Relaxed structures: Fm-3m CaO(100) on P63/mmc BaNiO3(11-20)

4 cells of CaO(100) on 1 of BaNiO3(11-20), with [001] along [0001]; the film is strained by +1.5% and −0.6% in the plane and +0.1% along its normal. The learned potential PET-MAD placed the film on the substrate, for up to three pairs of terminations. DFT then relaxed up to 6 Å on each side of the interface, with the rest of the substrate held and the rest of the film rigid, and the same atoms of each slab alone.

The interface (16 Ba, 32 Ca, 16 Ni and 80 O atoms), relaxed in r2SCAN+rVV10:
144
Lattice="4.7635 0 0 0 9.7264 0 0 0 56" pbc="T T F"
O 3.559 0.714 7.495
O 1.175 9.013 7.494
Ni 2.368 0.001 8.67
Ni 4.75 0.001 8.67
O 1.179 1.463 8.71
Ba 3.561 2.979 8.739
Ba 1.193 6.75 8.735
O 3.559 8.264 8.709
O 3.561 0.742 9.968
O 1.179 8.983 9.97
O 1.192 4.148 10.069
O 3.573 5.578 10.071
Ni 0.001 4.863 11.344
Ni 2.382 4.864 11.345
O 3.572 3.42 11.363
O 1.192 6.306 11.366
Ba 1.184 1.584 11.485
Ba 3.575 8.141 11.485
O 1.192 4.156 12.597
O 3.574 5.57 12.597
O 3.573 0.721 13.024
O 1.191 9.005 13.024
Ni 0 0 14.273
Ni 2.382 0 14.273
O 1.191 1.442 14.273
Ba 3.573 3.242 14.273
Ba 1.191 6.484 14.273
O 3.573 8.284 14.273
O 3.573 0.721 15.522
O 1.191 9.005 15.522
O 1.191 4.142 15.832
O 3.573 5.584 15.832
Ba 1.191 1.621 17.081
O 3.573 3.421 17.081
Ni 0 4.863 17.081
Ni 2.382 4.863 17.081
O 1.191 6.305 17.081
Ba 3.573 8.105 17.081
O 1.191 4.142 18.33
O 3.573 5.584 18.33
O 3.573 0.721 18.64
O 1.191 9.005 18.64
Ni 0 0 19.889
Ni 2.382 0 19.889
O 1.191 1.442 19.889
Ba 3.573 3.242 19.889
Ba 1.191 6.484 19.889
O 3.573 8.284 19.889
O 3.573 0.721 21.137
O 1.191 9.005 21.137
O 1.191 4.142 21.448
O 3.573 5.584 21.448
Ba 1.191 1.621 22.696
O 3.573 3.421 22.696
Ni 0 4.863 22.696
Ni 2.382 4.863 22.696
O 1.191 6.305 22.696
Ba 3.573 8.105 22.696
O 1.191 4.142 23.945
O 3.573 5.584 23.945
O 3.511 0.704 24.352
O 1.129 9.023 24.352
Ba 3.584 3.256 25.509
Ba 1.202 6.471 25.508
Ni 2.321 0 25.605
Ni 4.703 0 25.605
O 1.129 1.435 25.591
O 3.511 8.292 25.59
O 3.511 0.711 26.871
O 1.13 9.017 26.871
O 1.295 4.126 26.995
O 3.677 5.601 26.995
O 3.684 3.414 28.234
O 1.302 6.313 28.234
Ba 1.193 1.796 28.327
Ni 0.108 4.867 28.256
Ni 2.49 4.861 28.256
Ba 3.574 7.931 28.325
O 1.299 4.131 29.428
O 3.681 5.597 29.428
O 1.126 1.204 31.454
O 3.508 8.529 31.455
Ca 3.508 1.279 31.708
Ca 1.119 3.741 31.675
Ca 3.501 5.992 31.675
Ca 1.126 8.454 31.709
O 3.505 3.587 31.877
O 1.123 6.146 31.877
O 3.506 1.172 34.039
O 1.124 8.561 34.039
Ca 1.124 1.24 34.06
O 1.123 3.622 34.114
Ca 3.504 3.663 34.108
Ca 1.122 6.07 34.107
O 3.505 6.111 34.114
Ca 3.506 8.494 34.06
O 1.123 1.219 36.466
Ca 3.505 1.219 36.466
Ca 1.123 3.651 36.466
O 3.505 3.651 36.466
O 1.123 6.083 36.466
Ca 3.505 6.083 36.466
Ca 1.123 8.514 36.466
O 3.505 8.514 36.466
Ca 1.123 1.219 38.864
O 3.505 1.219 38.864
O 1.123 3.651 38.864
Ca 3.505 3.651 38.864
Ca 1.123 6.083 38.864
O 3.505 6.083 38.864
O 1.123 8.514 38.864
Ca 3.505 8.514 38.864
O 1.123 1.219 41.262
Ca 3.505 1.219 41.262
Ca 1.123 3.651 41.262
O 3.505 3.651 41.262
O 1.123 6.083 41.262
Ca 3.505 6.083 41.262
Ca 1.123 8.514 41.262
O 3.505 8.514 41.262
Ca 1.123 1.219 43.66
O 3.505 1.219 43.66
O 1.123 3.651 43.66
Ca 3.505 3.651 43.66
Ca 1.123 6.083 43.66
O 3.505 6.083 43.66
O 1.123 8.514 43.66
Ca 3.505 8.514 43.66
O 1.123 1.218 46.038
Ca 3.506 1.22 46.047
O 3.505 3.65 46.038
Ca 1.124 3.651 46.047
O 1.123 6.082 46.038
Ca 3.506 6.083 46.047
Ca 1.124 8.514 46.047
O 3.505 8.513 46.038
Ca 1.124 1.217 48.407
O 3.505 1.216 48.377
O 1.123 3.647 48.377
Ca 3.506 3.649 48.407
Ca 1.124 6.081 48.407
O 3.505 6.079 48.377
O 1.123 8.511 48.377
Ca 3.506 8.512 48.407

The strained slab of Fm-3m CaO(100) alone (32 Ca and 32 O atoms), relaxed in r2SCAN+rVV10:
64
Lattice="4.7635 0 0 0 9.7264 0 0 0 30.24" pbc="T T F"
O 1.119 1.22 6.807
Ca 3.501 1.22 6.786
Ca 1.119 3.652 6.786
O 3.5 3.652 6.807
O 1.119 6.083 6.807
Ca 3.501 6.084 6.786
Ca 1.119 8.515 6.786
O 3.5 8.515 6.807
Ca 1.119 1.221 9.141
O 3.5 1.221 9.131
O 1.119 3.652 9.131
Ca 3.5 3.652 9.141
Ca 1.119 6.084 9.141
O 3.5 6.084 9.131
O 1.119 8.515 9.131
Ca 3.5 8.515 9.141
O 1.119 1.221 11.524
Ca 3.5 1.221 11.524
Ca 1.119 3.653 11.524
O 3.5 3.653 11.524
O 1.119 6.085 11.524
Ca 3.5 6.085 11.524
Ca 1.119 8.516 11.524
O 3.5 8.516 11.524
Ca 1.119 1.221 13.922
O 3.5 1.221 13.922
O 1.119 3.653 13.922
Ca 3.5 3.653 13.922
Ca 1.119 6.085 13.922
O 3.5 6.085 13.922
O 1.119 8.516 13.922
Ca 3.5 8.516 13.922
O 1.119 1.221 16.319
Ca 3.5 1.221 16.319
Ca 1.119 3.653 16.319
O 3.5 3.653 16.319
O 1.119 6.085 16.319
Ca 3.5 6.085 16.319
Ca 1.119 8.516 16.319
O 3.5 8.516 16.319
Ca 1.119 1.221 18.717
O 3.5 1.221 18.717
O 1.119 3.653 18.717
Ca 3.5 3.653 18.717
Ca 1.119 6.085 18.717
O 3.5 6.085 18.717
O 1.119 8.516 18.717
Ca 3.5 8.516 18.717
O 1.118 1.22 21.095
Ca 3.501 1.222 21.104
Ca 1.119 3.653 21.104
O 3.5 3.652 21.095
O 1.118 6.083 21.095
Ca 3.501 6.085 21.104
Ca 1.119 8.517 21.104
O 3.5 8.515 21.095
O 3.5 1.218 23.434
O 1.118 3.649 23.434
O 3.5 6.081 23.434
O 1.118 8.513 23.434
Ca 1.119 1.219 23.464
Ca 3.501 3.651 23.464
Ca 1.119 6.083 23.464
Ca 3.501 8.514 23.464
